Relaxed structures: P63/mmc MoSe2(0001) on Cmcm InVO4(010)

4 cells of MoSe2(0001) on 1 of InVO4(010), with [1-100] along [100]; the film is strained by +0.3% and +0.0% in the plane and +0.2% along its normal. The learned potential PET-MAD placed the film on the substrate, for up to three pairs of terminations. DFT then relaxed up to 6 Å on each side of the interface, with the rest of the substrate held and the rest of the film rigid, and the same atoms of each slab alone.

The interface (10 In, 16 Mo, 40 O, 32 Se and 10 V atoms), relaxed in r2SCAN+rVV10:
108
Lattice="5.7511 0 0 0 6.6208 0 0 0 60.48" pbc="T T F"
O 2.882 3.614 6.876
O 2.884 6.29 6.85
V 2.873 4.961 7.758
O 1.307 4.968 8.777
O 4.421 4.967 8.8
O 1.34 1.654 9.14
O 4.396 1.655 9.138
In 5.743 3.351 9.09
In 5.741 6.582 9.088
V 2.869 1.656 10.096
O 2.873 0.321 11.078
O 2.871 2.993 11.077
O 0.002 3.579 11.194
O 0.001 6.355 11.193
V 0.001 4.967 12.099
O 1.476 4.966 13.051
O 4.275 4.966 13.051
In 2.876 0 13.234
In 2.876 3.31 13.234
O 1.476 1.655 13.418
O 4.275 1.655 13.418
V 0 1.655 14.397
O 0 0.284 15.344
O 0 3.027 15.344
O 2.876 3.594 15.348
O 2.876 6.337 15.348
V 2.876 4.966 16.295
O 1.4 4.966 17.274
O 4.351 4.966 17.274
In 0 0 17.457
In 0 3.31 17.457
O 1.4 1.655 17.641
O 4.351 1.655 17.641
V 2.876 1.655 18.62
O 2.876 0.284 19.567
O 2.876 3.027 19.567
O 0 3.594 19.571
O 0 6.337 19.571
V 0 4.966 20.518
O 1.476 4.966 21.497
O 4.275 4.966 21.497
In 2.876 0 21.681
In 2.876 3.31 21.681
O 1.476 1.655 21.864
O 4.275 1.655 21.864
V 5.75 1.656 22.814
O 5.74 0.263 23.716
O 5.74 3.05 23.716
O 2.896 3.629 23.838
O 2.896 6.304 23.837
V 2.911 4.967 24.819
In 0.052 0.036 25.812
In 0.052 3.281 25.813
O 1.391 4.97 25.785
O 4.433 4.969 25.782
O 1.401 1.658 25.952
O 4.509 1.657 26.202
V 2.868 1.671 27.072
O 2.758 3.032 27.938
O 2.751 0.342 27.984
Se 4.751 0.089 30.548
Se 4.75 3.398 30.546
Se 1.854 5.052 30.549
Se 1.847 1.743 30.575
Mo 0.905 0.083 32.218
Mo 3.778 1.744 32.198
Mo 0.905 3.402 32.218
Mo 3.776 5.054 32.193
Se 4.732 0.087 33.853
Se 1.868 1.743 33.864
Se 4.731 3.4 33.853
Se 1.872 5.053 33.864
Se 0.902 0.09 37.078
Se 3.777 1.745 37.078
Se 0.902 3.4 37.078
Se 3.777 5.056 37.078
Mo 4.736 0.09 38.736
Mo 1.86 1.745 38.736
Mo 4.736 3.4 38.736
Mo 1.86 5.055 38.736
Se 0.901 0.09 40.394
Se 3.776 1.746 40.394
Se 0.901 3.401 40.394
Se 3.776 5.056 40.394
Se 4.741 0.1 43.646
Se 1.866 1.756 43.646
Se 4.741 3.411 43.646
Se 1.866 5.066 43.646
Mo 0.907 0.1 45.303
Mo 3.782 1.755 45.303
Mo 0.907 3.41 45.303
Mo 3.782 5.065 45.303
Se 4.742 0.099 46.961
Se 1.867 1.754 46.961
Se 4.742 3.409 46.961
Se 1.867 5.065 46.961
Se 0.909 0.097 50.259
Se 3.785 1.752 50.259
Se 0.909 3.408 50.259
Se 3.785 5.063 50.259
Mo 4.744 0.098 51.906
Mo 1.868 1.753 51.906
Mo 4.744 3.408 51.906
Mo 1.868 5.063 51.906
Se 0.91 0.099 53.559
Se 3.785 1.754 53.559
Se 0.91 3.409 53.559
Se 3.785 5.064 53.559

The strained slab of P63/mmc MoSe2(0001) alone (16 Mo and 32 Se atoms), relaxed in r2SCAN+rVV10:
48
Lattice="5.7511 0 0 0 6.6208 0 0 0 38.4" pbc="T T F"
Se 4.75 0.103 7.681
Se 1.874 1.758 7.681
Se 4.75 3.414 7.681
Se 1.874 5.069 7.681
Mo 0.914 0.103 9.335
Mo 3.79 1.758 9.335
Mo 0.914 3.414 9.335
Mo 3.79 5.069 9.335
Se 4.75 0.103 10.99
Se 1.874 1.758 10.99
Se 4.75 3.413 10.99
Se 1.874 5.069 10.99
Se 0.915 0.099 14.259
Se 3.791 1.754 14.259
Se 0.915 3.41 14.259
Se 3.791 5.065 14.259
Mo 4.749 0.099 15.917
Mo 1.874 1.754 15.917
Mo 4.749 3.409 15.917
Mo 1.874 5.065 15.917
Se 0.914 0.1 17.575
Se 3.79 1.755 17.575
Se 0.914 3.41 17.575
Se 3.79 5.065 17.575
Se 4.755 0.11 20.826
Se 1.879 1.765 20.826
Se 4.755 3.42 20.826
Se 1.879 5.075 20.826
Mo 0.92 0.109 22.483
Mo 3.796 1.764 22.483
Mo 0.92 3.419 22.483
Mo 3.796 5.075 22.483
Se 4.756 0.108 24.141
Se 1.88 1.763 24.141
Se 4.756 3.419 24.141
Se 1.88 5.074 24.141
Se 0.923 0.106 27.44
Se 3.798 1.762 27.44
Se 0.923 3.417 27.44
Se 3.798 5.072 27.44
Mo 4.757 0.107 29.087
Mo 1.882 1.762 29.087
Mo 4.757 3.417 29.087
Mo 1.882 5.073 29.087
Se 0.923 0.108 30.74
Se 3.799 1.763 30.74
Se 0.923 3.418 30.74
Se 3.799 5.073 30.74
